Relaxed crystal structures

VO (R3m), relaxed in r2SCAN+U:
{"group": "R3m", "cell": {"a": 3.118, "c": 72.543}, "sites": [["V", "3a", 0, 0, 0], ["V", "3a", 0, 0, 0.6992], ["V", "3a", 0, 0, 0.3981], ["V", "3a", 0, 0, 0.433], ["V", "3a", 0, 0, 0.7983], ["V", "3a", 0, 0, 0.8331], ["V", "3a", 0, 0, 0.8679], ["V", "3a", 0, 0, 0.9028], ["V", "3a", 0, 0, 0.6016], ["V", "3a", 0, 0, 0.3008], ["O", "3a", 0, 0, 0.3496], ["O", "3a", 0, 0, 0.0487], ["O", "3a", 0, 0, 0.7489], ["O", "3a", 0, 0, 0.1156], ["O", "3a", 0, 0, 0.4824], ["O", "3a", 0, 0, 0.1838], ["O", "3a", 0, 0, 0.5519], ["O", "3a", 0, 0, 0.2521], ["O", "3a", 0, 0, 0.9512], ["O", "3a", 0, 0, 0.6504]]}

LiVO2 (Cm), relaxed in r2SCAN:
{"group": "Cm", "cell": {"a": 4.919, "b": 8.529, "c": 5.096, "beta": 90.99}, "sites": [["V", "2a", 0.033, 0, 0], ["V", "4b", 0.5481, 0.1683, 0], ["Li", "2a", 0.0441, 0, 0.5], ["Li", "4b", 0.0425, 0.3335, 0.5], ["O", "2a", 0.377, 0, 0.2211], ["O", "4b", 0.8751, 0.1668, 0.2343], ["O", "2a", 0.7107, 0, 0.7657], ["O", "4b", 0.2103, 0.1675, 0.7723]]}

V8O9 (P-1), relaxed in r2SCAN+U:
{"group": "P-1", "cell": {"a": 5.236, "b": 5.13, "c": 6.839, "alpha": 83.42, "beta": 73.53, "gamma": 81.07}, "sites": [["V", "2i", 0.5561, 0.0977, 0.7889], ["V", "2i", 0.1112, 0.2188, 0.5668], ["V", "2i", 0.6771, 0.3309, 0.3235], ["V", "2i", 0.2002, 0.4544, 0.1153], ["O", "2i", 0.417, 0.7479, 0.9429], ["O", "2i", 0.177, 0.3378, 0.8373], ["O", "2i", 0.057, 0.1286, 0.2914], ["O", "2i", 0.7181, 0.4431, 0.6114], ["O", "1f", 0.5, 0, 0.5]]}

V8O9 (P-1), relaxed in r2SCAN+U:
{"group": "P-1", "cell": {"a": 5.208, "b": 5.227, "c": 7.887, "alpha": 89.89, "beta": 71.34, "gamma": 60.15}, "sites": [["V", "2i", 0.0973, 0.2949, 0.8204], ["V", "2i", 0.2133, 0.0756, 0.1662], ["V", "2i", 0.3417, 0.8414, 0.4974], ["V", "2i", 0.4646, 0.6086, 0.8254], ["O", "1a", 0, 0, 0], ["O", "2i", 0.1204, 0.8033, 0.331], ["O", "2i", 0.2414, 0.5668, 0.6643], ["O", "2i", 0.3385, 0.3358, 0.9879], ["O", "2i", 0.4667, 0.0907, 0.3236]]}
